Relaxed structures: amorphous Ga30Ge26Zn24W20 oxide

A learned potential made each cell by melting and quenching, and DFT then relaxed it at 0 K.

A cell of the glass, with its volume free (Ga10Ge9O62W7Zn8), relaxed in r2SCAN+rVV10:
96
Lattice="11.2411 0 0 0 11.2411 0 0 0 11.2411" pbc="T T T"
O 3.098 5.75 0.163
O 1.668 3.446 0.481
Ge 11.162 4.303 0.612
O 7.494 1.952 0.724
Ga 3.516 4.024 0.657
O 10.341 2.729 0.808
O 9.839 5.597 0.841
W 2.928 7.339 0.995
O 9.985 8.618 0.969
W 7.958 5.53 1.125
O 7.486 7.229 1.09
O 6.4 4.626 1.169
Ge 9.02 1.782 1.434
O 9.373 0.01 1.523
Ge 2.192 10.826 1.459
O 0.626 10.023 1.558
O 1.827 1.262 1.746
O 1.258 7.499 1.67
O 5.069 1.038 2.018
Zn 8.16 8.819 1.982
O 4.151 7.439 2.191
O 0.403 4.609 2.313
O 6.607 9.895 2.381
O 3.448 10.077 2.43
O 3.619 3.81 2.51
Ge 11.142 8.542 2.478
Zn 1.756 3.114 2.577
O 8.433 5.125 2.924
W 5.146 10.811 2.89
O 9.194 1.833 3.216
Ga 10.289 5.315 3.345
O 9.585 9.241 3.334
O 10.756 7.051 3.54
Ga 9.391 11.072 3.498
O 6.369 2.813 3.63
Ge 4.829 3.571 3.825
O 0.983 8.979 3.992
O 1.077 2.692 4.262
O 10.992 0.32 4.352
Zn 7.333 4.287 4.382
Ga 10.546 2.283 4.456
O 5.375 5.107 4.522
O 5.222 11.192 4.619
O 10.188 4.202 4.793
O 3.949 2.564 5.045
O 8.277 11.06 4.996
Ge 0.881 10.411 5.064
O 2.352 0.035 5.315
Ga 2.267 1.902 5.344
Ga 11.183 7.759 5.257
O 9.622 6.945 5.923
O 9.555 2.153 6.028
Zn 5.131 1.225 6.092
O 1.229 6.706 6.083
O 7.906 4.588 6.258
Zn 5.443 5.794 6.301
O 0.095 9.387 6.299
Ge 9.568 3.878 6.517
O 6.91 2.049 6.559
O 6.761 7.227 6.648
W 8.146 0.52 6.65
O 3.963 6.957 6.798
O 1.434 2.112 6.985
W 8.428 7.256 7.239
O 6.856 10.813 7.291
W 2.378 6.651 7.469
O 5.505 4.359 7.634
O 10.76 4.624 7.559
O 9.541 0.192 7.708
O 4.045 1.442 7.739
Ge 7.006 3.436 7.725
O 8.876 8.847 7.798
Ge 2.357 1.093 8.112
Zn 10.607 9.875 8.057
O 8.738 3.345 8.221
O 2.421 5.025 8.2
O 1.876 10.684 8.25
Zn 0.988 3.684 8.434
O 8.692 6.233 8.693
O 2.033 7.934 8.658
Zn 4.55 2.977 8.866
O 6.5 2.544 9.206
Ga 9.472 4.672 9.328
O 1.969 2.195 9.461
Ga 1.999 9.571 9.738
O 0.093 9.36 9.852
O 11.146 4.488 10.085
O 8.76 10.244 10.31
O 8.08 4.526 10.671
O 11.04 0.604 10.773
O 4.665 3.247 10.789
Ga 6.591 3.188 10.963
O 3.117 8.634 10.996
O 2.406 11.069 10.951
Ga 1.353 1.599 11.119
W 10.237 10.232 11.158

A cell of the glass, with its volume free (Ga10Ge9O63W7Zn9), relaxed in r2SCAN+rVV10:
98
Lattice="10.895 0 0 0 10.895 0 0 0 10.895" pbc="T T T"
O 1.889 2.398 0.089
O 1.609 5.334 0.14
O 9.925 5.912 0.065
Ga 7.854 10.497 0.321
Ge 0.228 2.078 0.57
O 8.078 1.419 0.744
O 9.383 9.649 0.74
O 0.676 8.459 0.888
O 2.722 10.75 0.934
O 3.664 4.296 1.043
W 4.524 10.443 1.195
O 5.325 1.134 1.401
O 6.204 6.17 1.359
O 6.669 9.715 1.512
O 2.886 7.283 1.558
W 2.821 5.545 2.029
O 8.248 4.336 2.055
O 8.777 7.176 2.147
Zn 2.187 9.152 2.193
O 10.792 2.155 2.254
Zn 10.126 8.609 2.437
W 7.51 5.988 2.462
Zn 6.689 1.599 2.714
O 4.233 9.522 2.672
O 1.213 5.009 2.76
Ga 9.507 3.245 2.895
Ge 7.182 9.46 3.19
O 3.754 5.658 3.518
O 0.876 9.498 3.522
O 6.711 7.779 3.629
O 8.877 9.723 3.593
O 5.77 3.036 3.845
O 6.54 0.012 3.939
O 8.303 2.207 3.903
O 10.862 7.157 4.048
O 3.432 1.504 4.057
O 7.023 5.454 4.241
O 9.854 4.39 4.306
Ge 0.304 5.449 4.26
Ga 7.362 3.693 4.737
Zn 9.059 0.396 4.781
O 2.722 7.805 4.94
Ge 1.014 8.385 4.863
W 4.451 2.461 5.064
O 3.743 4.036 5.443
Ga 3.267 5.933 5.382
Ge 6.372 7.336 5.38
O 1.413 5.421 5.579
O 5.495 8.951 5.568
O 10.784 0.415 5.701
O 2.583 10.457 5.839
Zn 6.333 10.642 5.907
O 5.875 1.69 6.04
O 1.25 2.662 6.01
O 4.952 6.5 6.021
Ga 3.726 9.011 6.083
W 1.441 0.924 6.402
O 7.751 7.122 6.373
O 0.381 8.64 6.445
O 7.677 3.714 6.534
O 8.095 0.371 6.591
O 3.47 1.847 6.846
Zn 1.847 4.118 7.101
Ga 7.459 2.044 7.305
Zn 7.785 5.531 7.407
O 3.132 5.6 7.373
O 5.112 10.562 7.637
O 3.147 8.207 7.653
Ge 4.521 1.268 8.124
Ga 1.174 8.556 8.065
O 1.308 0.732 8.169
W 4.436 6.617 8.208
O 5.727 7.93 8.215
Zn 8.926 10.557 8.216
O 9.5 5.237 8.332
O 5.871 5.362 8.356
O 5.965 2.226 8.525
O 8.65 1.763 8.768
O 10.246 9.36 8.897
O 1.21 4.061 8.957
O 0.785 6.938 9.005
Ga 5.752 9.526 9.045
O 3.882 3.696 9.326
Ga 5.683 3.86 9.443
O 7.385 10.209 9.475
W 10.775 5.427 9.556
O 3.82 0.909 9.658
O 1.748 9.386 9.681
O 3.754 6.68 9.824
Ga 2.128 0.363 9.982
Ge 8.368 2.569 10.312
O 7.25 3.885 10.333
Ge 2.516 3.953 10.347
O 10.03 3.209 10.634
Zn 2.101 7.507 10.608
O 4.812 9.402 10.617
Ge 10.799 9.536 10.579
O 0.316 0.467 10.703

A cell of the glass, with its volume free (Ga12Ge9O65W7Zn8), relaxed in r2SCAN+rVV10:
101
Lattice="11.3044 0 0 0 11.3044 0 0 0 11.3044" pbc="T T T"
O 10.04 0.268 0.122
Ga 1.26 0.926 0.183
Zn 3.541 5.748 0.178
O 9.366 8.174 0.414
O 9.947 4.511 0.583
O 1.762 4.946 0.584
O 0.249 2.37 0.806
Zn 5.919 0.547 1.095
W 0.174 5.467 1.155
Zn 6.663 8.84 1.18
O 4.809 4.665 1.31
Ga 9.505 10.735 1.593
O 3.854 6.856 1.85
O 5.446 10.211 1.784
O 0.362 7.099 1.862
O 1.429 0.523 2.033
O 2.434 9.222 2.122
Ga 9.773 7.914 2.193
O 8.251 9.508 2.17
O 10.912 9.656 2.182
O 6.399 7.193 2.293
O 9.566 5.997 2.522
W 5.527 5.664 2.579
Zn 1.017 2.479 2.707
Ge 1.161 10.246 2.696
O 5.768 1.739 2.755
O 0.486 4.436 2.766
O 2.998 2.545 2.93
O 6.978 4.585 2.925
Ge 2.986 7.809 2.976
O 9.122 0.334 3.211
O 9.341 3.203 3.355
Ge 8.669 4.787 3.414
Zn 5.185 10.059 3.623
W 4.366 1.864 3.816
O 9.47 8.265 4.048
Ga 8.592 9.941 4.012
Ga 0.793 5.6 4.139
O 1.941 7.002 4.09
O 4.613 5.575 4.157
O 3.975 0.209 4.303
Ga 9.618 1.688 4.322
O 4.056 8.525 4.266
O 1.151 10.256 4.464
O 0.229 1.968 4.561
O 6.849 9.872 4.681
O 1.842 4.323 5.124
O 8.52 5.337 5.092
O 4.569 3.068 5.209
O 11.011 6.212 5.434
O 9.915 10.604 5.427
Ga 9.31 7.061 5.465
Ga 3.632 4.881 5.595
O 8.691 1.728 5.918
Ge 0.749 3.045 5.866
Ge 3.618 8.247 5.994
W 0.153 9.906 6.016
O 5.953 1.324 6.331
Ge 6.78 9.086 6.297
Zn 8.614 3.813 6.412
O 7.801 7.707 6.356
O 3.342 6.569 6.503
O 2.002 8.77 6.491
Zn 1.05 6.964 6.64
O 10.721 8.391 6.583
O 10.596 3.761 6.654
O 5.066 8.929 6.733
Ge 7.521 0.814 6.904
Ge 5.443 2.961 7
O 4.239 4.295 7.238
O 7.506 10.392 7.229
O 6.958 3.73 7.279
O 1.584 2.755 7.355
O 0.516 10.897 7.457
O 1.051 5.717 8.147
Ga 0.419 3.989 8.227
Zn 4.084 5.836 8.443
O 4.741 2.046 8.504
O 5.865 6.538 8.491
O 7.905 1.29 8.568
O 8.764 6.947 9.09
Ga 0.159 10.248 9.218
O 9.622 10.589 9.186
O 0.225 8.386 9.289
O 10.973 3.007 9.513
Ga 1.372 6.891 9.572
W 7.048 6.798 9.791
O 3.126 6.795 9.877
W 8.617 0.521 10.105
O 4.163 4.307 10.074
W 4.297 2.552 10.175
Ga 10.059 7.595 10.199
O 1.319 10.85 10.398
O 11.295 6.237 10.642
O 6.546 8.265 10.67
O 2.777 1.872 10.818
O 8.699 2.264 10.843
O 6.98 5.49 10.916
O 7.309 11.062 10.985
Ge 10.265 3.007 11.083
O 5.606 2.021 11.238

A cell of the glass, with its volume free (Ga10Ge9O63W7Zn9), relaxed in r2SCAN+rVV10:
98
Lattice="10.8282 0 0 0 10.8282 0 0 0 10.8282" pbc="T T T"
Ge 1.341 5.026 0.066
O 3.09 4.743 0.232
O 4.461 9.258 0.175
O 0.558 3.468 0.257
O 5.128 1.599 0.357
Ga 3.8 0.298 0.584
Ge 4.05 3.175 0.67
O 5.118 6.644 0.705
O 10.61 9.229 0.651
O 7.877 1.621 0.779
O 2.728 1.961 0.762
Ga 8.837 8.785 0.902
O 0.597 6.211 1.113
Ga 1.13 8.03 1.261
O 8.696 7.035 1.422
Ge 4.471 8.043 1.617
O 2.809 7.817 2.004
O 10.218 1.32 2.065
Zn 0.297 3.071 2.128
O 9.799 4.497 2.093
O 8.344 10.09 2.083
O 4.698 3.495 2.315
O 5.915 8.761 2.271
O 3.383 10.486 2.276
W 8.49 1.055 2.38
W 9.728 6.16 2.648
O 10.753 7.852 2.794
O 2.479 4.734 3.16
O 4.693 6.409 3.249
O 6.648 0.593 3.295
O 8.11 2.728 3.267
W 4.139 4.813 3.638
Zn 5.637 2.15 3.719
O 8.17 5.765 3.684
Ge 6.292 9.717 3.697
O 1.301 0.393 3.825
O 0.259 2.922 4.058
W 3.075 10.67 4.064
O 3.944 1.43 4.215
Ge 7.797 4.146 4.283
O 10.81 5.919 4.273
O 9.255 0.474 4.395
O 6.047 3.962 4.373
Zn 0.772 7.872 4.506
O 7.564 8.808 4.526
O 4.728 9.676 4.546
Ge 0.011 1.254 4.655
O 2.384 8.956 4.669
Ga 0.002 4.348 5.247
O 3.892 4.78 5.506
O 8.925 4.035 5.674
O 10.3 8.861 5.73
Ga 8.638 9.952 5.692
O 2.777 0.281 6.067
O 6.714 10.431 6.146
Zn 3.361 8.326 6.221
Zn 6.363 8.403 6.202
O 0.324 1.484 6.306
O 4.925 7.174 6.319
O 7.15 2.393 6.608
O 0.961 4.508 6.733
Ge 5.026 5.462 6.695
O 1.643 7.418 6.794
O 6.682 4.992 6.851
Ga 6.246 0.928 7.241
Ge 0.374 8.589 7.213
O 9.08 10.684 7.431
O 7.732 8.335 7.478
W 7.964 3.734 7.615
Zn 2.21 5.692 7.647
W 2.917 0.515 7.818
O 4.529 1.354 7.802
Ga 10.39 1.078 7.894
O 3.736 9.429 7.901
O 1.132 10.073 7.91
O 9.56 2.797 8.067
O 4.105 5.051 8.151
O 8.883 5.281 8.247
Zn 10.686 4.404 8.304
O 1.873 1.863 8.39
Ga 7.949 9.773 8.62
O 10.272 8.246 8.66
Zn 8.41 7.079 8.781
O 6.803 0.397 8.978
O 7.159 3.181 9.12
O 1.093 5.496 9.249
O 6.464 6.211 9.254
O 3.776 7.152 9.327
Ge 3.377 8.881 9.594
O 10.629 0.614 9.702
Ga 0.303 9.617 9.744
O 2.937 10.772 9.774
W 4.932 5.794 9.933
O 8.043 8.719 10.102
Ga 6.691 1.757 10.225
O 1.775 8.512 10.246
Zn 1.201 1.803 10.321
O 5.285 4.025 10.484

A cell of the glass, with its volume free (Ga10Ge9O62W7Zn8), relaxed in r2SCAN+rVV10:
96
Lattice="11.0061 0 0 0 11.0061 0 0 0 11.0061" pbc="T T T"
O 5.329 6.05 0.144
Ge 7.307 9.006 0.293
Ge 9.884 4.993 0.404
O 7.996 5.191 0.369
Ga 3.57 5.368 0.425
O 6.752 2.582 0.63
Ge 1.308 0.554 0.735
O 1.432 2.358 0.79
O 6.293 10.25 0.962
Ge 6.756 6.042 1.289
O 7.199 7.735 1.515
O 1.819 8.706 1.595
O 10.307 4.622 2.062
O 3.564 4.791 2.107
Zn 0.078 2.838 2.212
O 1.329 0.26 2.486
O 3.887 1.627 2.649
O 4.117 7.255 2.734
O 6.406 5.37 2.816
O 9.519 1.868 2.878
O 3.885 9.903 2.89
Zn 5.797 9.978 2.905
Ga 3.228 3.27 3.036
O 9.451 7.065 3.011
W 2.554 8.051 3.087
O 9.159 9.932 3.053
Ge 2.913 0.33 3.258
O 6.862 0.57 3.436
O 1.49 6.672 3.4
O 1.467 3.026 3.585
Ga 4.785 5.656 3.619
Zn 10.713 5.788 3.578
W 8.613 0.576 3.699
Ge 8.615 8.353 3.673
O 6.813 8.487 3.919
O 4.206 4.07 4.401
O 2.38 8.924 4.686
O 2.425 0.484 4.956
O 5.141 6.767 5.158
Ga 0.903 3.144 5.298
O 0.063 4.849 5.279
O 8.856 0.629 5.424
Ge 6.722 7.617 5.543
O 8.638 8.487 5.484
O 7.659 6.045 5.789
O 2.766 6.461 6.054
O 0.13 7.17 6.133
O 0.049 1.896 6.214
Zn 4.008 3.766 6.196
O 0.46 9.83 6.226
W 2.248 10.124 6.288
O 2.074 4.026 6.489
O 4.277 10.788 6.463
W 1.217 5.791 6.552
Ga 10.106 8.632 6.592
Ga 4.309 7.384 6.827
O 6.696 1.161 6.913
O 5.689 4.599 6.9
O 8.45 3.492 6.985
O 5.996 8.311 6.963
W 7.447 4.91 7.244
O 2.994 8.747 7.193
Zn 8.623 1.383 7.344
W 5.098 0.906 7.581
O 1.978 0.324 7.706
O 4.243 2.511 7.666
Ge 0.516 1.37 7.815
O 10.113 0.432 8.21
O 9.592 8.652 8.291
O 1.046 5.902 8.359
O 8.234 6.04 8.423
O 4.434 6.385 8.425
O 0.932 2.734 8.76
Zn 4.69 4.369 8.792
O 6.655 4.092 9.122
O 5.224 0.33 9.24
O 7.914 1.631 9.315
Ga 8.718 7.552 9.447
Zn 10.319 9.995 9.629
Ga 5.138 7.38 9.765
O 6.86 8.056 9.817
O 0.931 8.413 9.798
Ge 0.884 6.612 10.031
O 3.373 4.032 10.159
W 7.701 3.07 10.292
Ga 1.628 3.38 10.252
O 4.236 8.801 10.409
O 10.062 6.567 10.466
O 9.53 3.426 10.608
O 0.713 4.917 10.821
O 2.514 6.761 10.823
Ga 2.442 8.833 10.796
O 8.946 9.057 10.782
Zn 4.674 10.659 10.948
O 10.861 0.171 10.989
O 2.71 10.781 10.988

A cell of the glass, with its volume free (Ga10Ge9O62W7Zn8), relaxed in r2SCAN+rVV10:
96
Lattice="11.229 0 0 0 11.229 0 0 0 11.229" pbc="T T T"
Ge 4.654 0.915 0.029
O 6.606 5.961 0.45
O 8.856 10.508 0.527
Ga 3.659 8.956 0.557
O 5.303 8.147 0.723
Zn 8.515 6.14 0.945
O 0.469 6.217 0.905
Ge 10.783 4.749 1.21
O 10.84 1.215 1.429
Ga 6.051 3.068 1.54
O 0.715 3.486 1.456
O 5.427 1.296 1.58
Zn 5.201 6.445 1.828
O 7.989 7.788 1.886
W 9.908 10.967 1.866
O 2.072 0.4 2.001
O 4.806 4.322 1.953
O 2.691 8.822 2.116
Zn 1.573 7.187 2.229
O 11.153 9.743 2.327
W 1.251 1.97 2.416
O 7.582 2.669 2.503
O 9.589 4.997 2.534
O 3.27 6.174 2.486
O 2.911 2.744 2.84
O 6.437 10.057 2.847
Zn 6.926 0.709 3.021
Ga 1.729 10.087 2.955
O 8.878 0.135 3.232
W 7.033 8.427 3.236
W 3.389 4.524 3.263
Ge 8.297 4.036 3.4
O 5.637 7.35 3.647
O 7.09 5.215 3.68
O 0.53 1.808 3.946
O 0.614 7.194 3.935
O 1.644 4.715 3.976
O 8.202 8.479 4.552
O 9.12 3.242 4.733
O 4.409 4.591 4.664
O 1.804 9.997 4.734
O 6.587 0.975 4.901
Ge 0.764 5.758 5.139
Zn 6.074 5.838 5.306
Ga 1.144 8.429 5.253
O 10.275 5.698 5.486
Ge 9.289 4.365 6.071
O 1.814 6.899 6.111
O 10.864 8.956 6.293
Zn 8.37 8.391 6.445
W 7.137 0.516 6.523
O 7.709 4.985 6.453
O 1.322 4.535 6.575
O 8.208 10.326 6.612
O 6.691 7.376 6.74
O 4.535 6.031 6.818
O 10.531 0.607 7.049
Ga 2.834 5.539 7.188
O 8.061 1.855 7.251
O 10.118 3.654 7.438
O 5.69 0.076 7.468
W 10.985 10.207 7.605
Ga 5.115 7.48 7.81
O 9.112 7.245 7.934
Ga 7.599 6.099 7.952
Ga 9.829 1.914 8.228
Ge 0.722 3.805 8.175
O 1.369 10.23 8.152
O 2.602 3.714 8.425
O 4.335 8.932 8.485
O 2.602 6.527 8.761
O 0.311 2.306 8.939
O 9.853 9.689 8.994
Ga 5.298 10.331 9.094
O 7.734 4.698 9.194
O 0.397 5.186 9.254
O 6.198 6.732 9.26
Ge 9.706 7.939 9.441
O 4.786 4.522 9.552
O 6.892 9.551 9.748
O 8.94 1.476 9.788
O 0.138 7.676 9.844
O 5.858 0.735 10
Ge 3.333 3.712 10.028
Ge 6.325 4.93 10.238
W 1.532 6.415 10.197
Zn 7.833 11.208 10.188
Zn 8.554 3.218 10.39
O 8.585 7.54 10.684
Ga 6.689 7.946 10.689
O 3.915 10.569 10.933
O 3.485 2.229 10.964
O 2.431 4.896 10.978
O 2.522 7.692 11.034
O 6.69 3.356 11.098
O 9.546 4.64 11.226
